Relaxed crystal structures

RuO4 (P-43n), relaxed in HSE06+D3:
{"group": "P-43n", "cell": {"a": 8.527}, "sites": [["Ru", "2a", 0, 0, 0], ["Ru", "6c", 0.25, 0.5, 0], ["O", "8e", 0.1127, 0.1127, 0.1127], ["O", "24i", 0.1118, 0.3623, 0.3859]]}

Ru2OCl6 (C2/m), relaxed in HSE06+D3:
{"group": "C2/m", "cell": {"a": 11.788, "b": 3.521, "c": 9.053, "beta": 93.89}, "sites": [["O", "2a", 0, 0, 0], ["Ru", "4i", 0.0576, 0, 0.1855], ["Cl", "4i", 0.1348, 0, 0.4171], ["Cl", "4i", 0.184, 0.5, 0.133], ["Cl", "4i", 0.9359, 0.5, 0.2508]]}

RuCO3 (R-3c), relaxed in HSE06+D3:
{"group": "R-3c", "cell": {"a": 4.695, "c": 14.434}, "sites": [["Ru", "6b", 0, 0, 0], ["C", "6a", 0, 0, 0.25], ["O", "18e", 0.2723, 0, 0.25]]}

RuOCl4 (I4), relaxed in HSE06+D3:
{"group": "I4", "cell": {"a": 7.365, "c": 5.284}, "sites": [["Ru", "2a", 0, 0, 0.136], ["O", "2a", 0, 0, 0.4404], ["Cl", "8c", 0.2785, 0.0687, -0.0019]]}

RuOCl4 (I4), relaxed in r2SCAN+rVV10:
{"group": "I4", "cell": {"a": 7.307, "c": 5.227}, "sites": [["Ru", "2a", 0, 0, 0.136], ["O", "2a", 0, 0, 0.4484], ["Cl", "8c", 0.283, 0.0732, 0.0003]]}

RuO2F2 (Cmce), relaxed in HSE06+D3:
{"group": "Cmce", "cell": {"a": 9.092, "b": 5.384, "c": 5.383}, "sites": [["Ru", "4a", 0, 0, 0], ["O", "8d", 0.1847, 0, 0], ["F", "8f", 0, 0.3278, 0.1722]]}

K2RuO2 (I4/mmm), relaxed in HSE06+D3:
{"group": "I4/mmm", "cell": {"a": 4.081, "c": 12.511}, "sites": [["Ru", "2a", 0, 0, 0], ["O", "4e", 0, 0, 0.1394], ["K", "4e", 0, 0, 0.3551]]}

RuOCl2 (Immm), relaxed in HSE06+D3:
{"group": "Immm", "cell": {"a": 3.506, "b": 3.65, "c": 11.281}, "sites": [["Ru", "2a", 0, 0, 0], ["O", "2d", 0.5, 0, 0.5], ["Cl", "4j", 0.5, 0, 0.1415]]}
